Relaxed crystal structures

La2AlRuO6 (P21/c), relaxed in r2SCAN:
{"group": "P2_1/n", "cell": {"a": 5.545, "b": 5.503, "c": 7.718, "beta": 89.86}, "sites": [["La", "4e", 0.9933, 0.0305, 0.2495], ["Al", "2c", 0.5, 0, 0.5], ["Ru", "2b", 0.5, 0, 0], ["O", "4e", 0.0706, 0.4924, 0.2412], ["O", "4e", 0.7284, 0.287, 0.0361], ["O", "4e", 0.7033, 0.2696, 0.4616]]}

Sr5La3Ru4Ta4O24 (P1), relaxed in r2SCAN:
{"group": "P1", "cell": {"a": 8.015, "b": 7.975, "c": 7.969, "alpha": 89.91, "beta": 90.01, "gamma": 89.95}, "sites": [["La", "1a", 0.267, 0.261, 0.25], ["La", "1a", 0.7649, 0.7589, 0.2508], ["La", "1a", 0.734, 0.2236, 0.7496], ["Sr", "1a", 0.7588, 0.2627, 0.2529], ["Sr", "1a", 0.2583, 0.762, 0.2542], ["Sr", "1a", 0.2339, 0.7274, 0.7517], ["Sr", "1a", 0.7305, 0.7317, 0.7536], ["Sr", "1a", 0.2296, 0.2331, 0.7528], ["Ru", "1a", -0.0052, -0.0047, 0.0039], ["Ru", "1a", 0.4968, 0.4935, 0.0037], ["Ru", "1a", -0.0042, 0.4942, 0.5019], ["Ru", "1a", 0.497, -0.0037, 0.5023], ["Ta", "1a", -0.0025, -0.0065, 0.5049], ["Ta", "1a", 0.495, 0.4982, 0.5036], ["Ta", "1a", -0.0026, 0.4958, -0.0002], ["Ta", "1a", 0.4947, -0.0083, 0.0011], ["O", "1a", 0.0282, 0.4517, 0.246], ["O", "1a", 0.5291, 0.9546, 0.2468], ["O", "1a", 0.9549, 0.0167, 0.2599], ["O", "1a", 0.4573, 0.5174, 0.2584], ["O", "1a", 0.9685, 0.5272, 0.7585], ["O", "1a", 0.4725, 0.0343, 0.7586], ["O", "1a", 0.0322, 0.9712, 0.7471], ["O", "1a", 0.5403, 0.4631, 0.7462], ["O", "1a", 0.2533, 0.0314, 0.0418], ["O", "1a", 0.7538, 0.5336, 0.0422], ["O", "1a", 0.0248, 0.7507, 0.4693], ["O", "1a", 0.5297, 0.2522, 0.471], ["O", "1a", 0.7389, 0.9647, 0.9684], ["O", "1a", 0.2387, 0.4577, 0.9743], ["O", "1a", 0.9581, 0.2391, 0.537], ["O", "1a", 0.4649, 0.7395, 0.5332], ["O", "1a", 0.238, 0.0353, 0.4635], ["O", "1a", 0.7388, 0.535, 0.463], ["O", "1a", 0.0263, 0.7381, 0.0389], ["O", "1a", 0.528, 0.2369, 0.0372], ["O", "1a", 0.7531, 0.9639, 0.539], ["O", "1a", 0.2542, 0.4593, 0.5331], ["O", "1a", 0.9529, 0.2514, 0.9671], ["O", "1a", 0.4636, 0.7507, 0.9718]]}

Sr4Ru2TaWO12 (P-1), relaxed in r2SCAN:
{"group": "P-1", "cell": {"a": 5.615, "b": 5.586, "c": 7.97, "alpha": 89.69, "beta": 89.95, "gamma": 89.96}, "sites": [["Sr", "2i", 0.9992, 0.0122, 0.2514], ["Sr", "2i", 0.5011, 0.5131, 0.2502], ["W", "1f", 0.5, 0, 0.5], ["Ta", "1c", 0, 0.5, 0], ["Ru", "1d", 0.5, 0, 0], ["Ru", "1g", 0, 0.5, 0.5], ["O", "2i", 0.0458, 0.4938, 0.2443], ["O", "2i", 0.4587, 0.9992, 0.2585], ["O", "2i", 0.7249, 0.2811, 0.0227], ["O", "2i", 0.7536, 0.7705, 0.4788], ["O", "2i", 0.7284, 0.255, 0.4796], ["O", "2i", 0.7817, 0.776, 0.0237]]}

RuV(BO3)2 (R-3), relaxed in r2SCAN:
{"group": "R-3", "cell": {"a": 4.646, "c": 14.529}, "sites": [["Ru", "3a", 0, 0, 0], ["V", "3b", 0, 0, 0.5], ["B", "6c", 0, 0, 0.2501], ["O", "18f", 0.2936, -0.0058, 0.2494]]}

MgGa3Ru4(BO3)8 (R-3), relaxed in r2SCAN:
{"group": "R-3", "cell": {"a": 9.258, "c": 14.467}, "sites": [["Ru", "3a", 0, 0, 0], ["Ru", "9d", 0.5, 0, 0.5], ["Ga", "9e", 0.5, 0, 0], ["Mg", "3b", 0, 0, 0.5], ["B", "6c", 0, 0, 0.2506], ["B", "18f", 0.5011, -0.0032, 0.2522], ["O", "18f", 0.8499, 0.9973, 0.2501], ["O", "18f", 0.3517, 0.9964, 0.2508], ["O", "18f", 0.8498, 0.4987, 0.2498], ["O", "18f", 0.3476, 0.4946, 0.2555]]}

Ga3SnRu4(BO3)8 (P-1), relaxed in r2SCAN:
{"group": "P-1", "cell": {"a": 7.232, "b": 7.236, "c": 8.059, "alpha": 111.75, "beta": 111.83, "gamma": 80}, "sites": [["Sn", "1a", 0, 0, 0], ["Ga", "1d", 0.5, 0, 0], ["Ga", "1c", 0, 0.5, 0], ["Ga", "1e", 0.5, 0.5, 0], ["Ru", "2i", 0.2531, 0.2511, 0.5008], ["Ru", "2i", 0.7502, 0.2517, 0.5003], ["B", "2i", 0.374, 0.3736, 0.245], ["B", "2i", 0.869, 0.8721, 0.2492], ["B", "2i", 0.8703, 0.3793, 0.2482], ["B", "2i", 0.3776, 0.8703, 0.2499], ["O", "2i", 0.4496, 0.3043, 0.3964], ["O", "2i", 0.4516, 0.2984, 0.0986], ["O", "2i", 0.2188, 0.5143, 0.2387], ["O", "2i", 0.9463, 0.8024, 0.3981], ["O", "2i", 0.9496, 0.7962, 0.1027], ["O", "2i", 0.7194, 0.0165, 0.2399], ["O", "2i", 0.7991, 0.4507, 0.0989], ["O", "2i", 0.8012, 0.4507, 0.3975], ["O", "2i", 0.0157, 0.2267, 0.2468], ["O", "2i", 0.306, 0.9507, 0.1032], ["O", "2i", 0.3031, 0.9468, 0.3959], ["O", "2i", 0.5164, 0.7166, 0.2404]]}

NiCr3Ru4(BO3)8 (R-3), relaxed in r2SCAN:
{"group": "R-3", "cell": {"a": 9.242, "c": 14.446}, "sites": [["Ru", "3a", 0, 0, 0], ["Ru", "9e", 0.5, 0, 0], ["Cr", "9d", 0.5, 0, 0.5], ["Ni", "3b", 0, 0, 0.5], ["B", "6c", 0, 0, 0.2485], ["B", "18f", 0.5011, -0.0003, 0.2495], ["O", "18f", 0.8529, 0.0034, 0.2482], ["O", "18f", 0.3527, 0.0022, 0.2485], ["O", "18f", 0.8513, 0.5024, 0.2481], ["O", "18f", 0.3518, 0.5002, 0.2515]]}

NiCr3Ru4(BO3)8 (P-1), relaxed in r2SCAN:
{"group": "P-1", "cell": {"a": 7.185, "b": 7.19, "c": 7.189, "alpha": 80.16, "beta": 80.06, "gamma": 80.07}, "sites": [["Ni", "1a", 0, 0, 0], ["Ru", "1e", 0.5, 0.5, 0], ["Cr", "1f", 0.5, 0, 0.5], ["Cr", "1g", 0, 0.5, 0.5], ["Ru", "1b", 0, 0, 0.5], ["Ru", "1c", 0, 0.5, 0], ["Ru", "1d", 0.5, 0, 0], ["Cr", "1h", 0.5, 0.5, 0.5], ["B", "2i", 0.2478, 0.7488, 0.2543], ["B", "2i", 0.2512, 0.25, 0.2529], ["B", "2i", 0.2494, 0.7494, 0.7495], ["B", "2i", 0.2531, 0.2498, 0.7486], ["O", "2i", 0.1005, 0.7492, 0.8947], ["O", "2i", 0.1004, 0.3977, 0.747], ["O", "2i", 0.1019, 0.2551, 0.4002], ["O", "2i", 0.1041, 0.8991, 0.2518], ["O", "2i", 0.25, 0.5982, 0.4011], ["O", "2i", 0.2533, 0.9012, 0.6017], ["O", "2i", 0.2517, 0.397, 0.1017], ["O", "2i", 0.2531, 0.1047, 0.8986], ["O", "2i", 0.4, 0.1017, 0.2551], ["O", "2i", 0.3972, 0.7485, 0.1024], ["O", "2i", 0.4015, 0.2507, 0.5989], ["O", "2i", 0.3988, 0.6005, 0.7445]]}

NiCr3Ru4(BO3)8 (P-1), relaxed in r2SCAN:
{"group": "P-1", "cell": {"a": 7.192, "b": 7.184, "c": 8.009, "alpha": 111.77, "beta": 111.82, "gamma": 80.02}, "sites": [["Ni", "1a", 0, 0, 0], ["Cr", "1d", 0.5, 0, 0], ["Cr", "1c", 0, 0.5, 0], ["Cr", "1e", 0.5, 0.5, 0], ["Ru", "2i", 0.2493, 0.2498, 0.499], ["Ru", "2i", 0.7502, 0.2497, 0.4999], ["B", "2i", 0.3739, 0.3737, 0.2455], ["B", "2i", 0.8745, 0.8716, 0.2449], ["B", "2i", 0.8756, 0.3742, 0.2472], ["B", "2i", 0.3758, 0.8749, 0.2453], ["O", "2i", 0.4502, 0.3025, 0.3983], ["O", "2i", 0.4525, 0.3005, 0.1005], ["O", "2i", 0.2237, 0.5205, 0.2455], ["O", "2i", 0.9502, 0.8022, 0.4003], ["O", "2i", 0.9487, 0.7929, 0.0999], ["O", "2i", 0.7245, 0.02, 0.246], ["O", "2i", 0.799, 0.4496, 0.0996], ["O", "2i", 0.801, 0.4506, 0.3985], ["O", "2i", 0.0243, 0.2281, 0.2512], ["O", "2i", 0.3081, 0.9533, 0.1031], ["O", "2i", 0.3024, 0.9498, 0.3978], ["O", "2i", 0.5207, 0.7205, 0.2468]]}

NiCr3Ru4(BO3)8 (P1), relaxed in r2SCAN:
{"group": "P1", "cell": {"a": 4.622, "b": 5.507, "c": 14.191, "alpha": 99.31, "beta": 89.99, "gamma": 89.98}, "sites": [["Ru", "1a", 0, 0, 0], ["Ru", "1a", 0.5024, 0.5002, -0.0001], ["Ru", "1a", -0.0014, 0.2524, 0.2555], ["Ru", "1a", 0.5023, 0.7516, 0.2549], ["Ni", "1a", -0.0001, 0.501, 0.506], ["Cr", "1a", 0.5007, -0.0011, 0.5057], ["Cr", "1a", 0.001, 0.7487, 0.7486], ["Cr", "1a", 0.5003, 0.2502, 0.7485], ["B", "1a", 0.0021, 0.6268, 0.1273], ["B", "1a", 0.4994, 0.1281, 0.1277], ["B", "1a", -0.0017, 0.8746, 0.3822], ["B", "1a", 0.498, 0.3701, 0.3813], ["B", "1a", 0.0043, 0.1228, 0.6266], ["B", "1a", 0.5026, 0.6281, 0.6277], ["B", "1a", 0.0014, 0.3747, 0.8727], ["B", "1a", 0.5001, 0.8753, 0.8729], ["O", "1a", 0.1514, 0.552, 0.2016], ["O", "1a", 0.1502, 0.7, 0.0528], ["O", "1a", 0.705, 0.6268, 0.1276], ["O", "1a", 0.3527, 0.2007, 0.0529], ["O", "1a", 0.35, 0.0528, 0.2019], ["O", "1a", 0.7971, 0.1279, 0.1284], ["O", "1a", 0.8532, 0.9472, 0.3036], ["O", "1a", 0.8442, 0.8031, 0.4528], ["O", "1a", 0.2966, 0.8732, 0.3799], ["O", "1a", 0.6438, 0.2906, 0.4518], ["O", "1a", 0.6489, 0.4484, 0.305], ["O", "1a", 0.1993, 0.3729, 0.376], ["O", "1a", 0.1502, 0.0517, 0.7035], ["O", "1a", 0.1547, 0.1902, 0.5528], ["O", "1a", 0.7044, 0.1271, 0.6279], ["O", "1a", 0.3577, 0.7049, 0.5544], ["O", "1a", 0.3489, 0.5494, 0.702], ["O", "1a", 0.7994, 0.6293, 0.631], ["O", "1a", 0.8487, 0.4524, 0.8013], ["O", "1a", 0.8551, 0.3033, 0.9498], ["O", "1a", 0.2992, 0.3708, 0.8734], ["O", "1a", 0.6472, 0.8025, 0.9496], ["O", "1a", 0.6519, 0.9536, 0.8014], ["O", "1a", 0.2026, 0.8709, 0.8739]]}
